Relaxed structures from a DFT study of one Au atom on free-standing monolayer 1T-HfS2 with two S vacancies, one in each face and as close as they can be

They can include metastable forms and reference structures, such as a clean host or a free molecule. Learned potentials proposed many of the starting structures, and made any amorphous part.

A slab (AuHf16S30, net moment 1 μB), relaxed in r2SCAN+rVV10:
47
Lattice="14.5334 0 0 -7.2667 12.5863 0 0 0 17" pbc="T T F"
S 4.552 2.631 6.974
S 11.767 2.608 7.013
S -0.947 5.747 6.976
S 2.717 5.741 6.954
S 9.928 5.734 6.957
S -2.765 8.897 6.976
S 0.887 8.905 6.97
S 8.14 8.891 7.013
S -0.938 12.073 6.954
S 0.824 2.546 7.063
S 8.156 2.598 7.051
S 6.326 5.768 7.051
S 4.518 8.976 7.109
S -4.651 12.03 7.063
S 2.764 12.015 7.109
Hf 2.798 1.618 8.359
Hf 0.897 4.755 8.408
Hf 11.726 4.791 8.429
Hf -0.946 7.847 8.382
Hf 2.642 7.781 8.424
Hf 10.01 7.764 8.429
Hf -2.702 10.99 8.408
Hf 0.79 10.988 8.424
Hf 6.351 1.555 8.496
Hf 9.928 1.564 8.492
Hf 4.52 4.727 8.496
Hf 8.143 4.704 8.518
Hf 6.316 7.819 8.492
Hf -1.04 1.895 8.563
Hf -6.148 10.742 8.563
Hf 4.235 10.838 8.721
S 11.909 0.481 9.838
S 6.368 10.077 9.838
S 4.482 0.508 9.873
S 8.142 0.492 9.935
S 2.678 3.631 9.873
S 6.323 3.653 9.936
S 9.971 3.666 9.916
S -2.73 6.817 9.913
S 0.848 6.796 9.868
S 4.495 6.809 9.935
S 8.158 6.805 9.916
S -0.959 9.926 9.868
Au 0.836 0.485 10.046
S -0.933 3.777 9.988
S -4.465 9.894 9.988
S 2.546 9.863 10.046
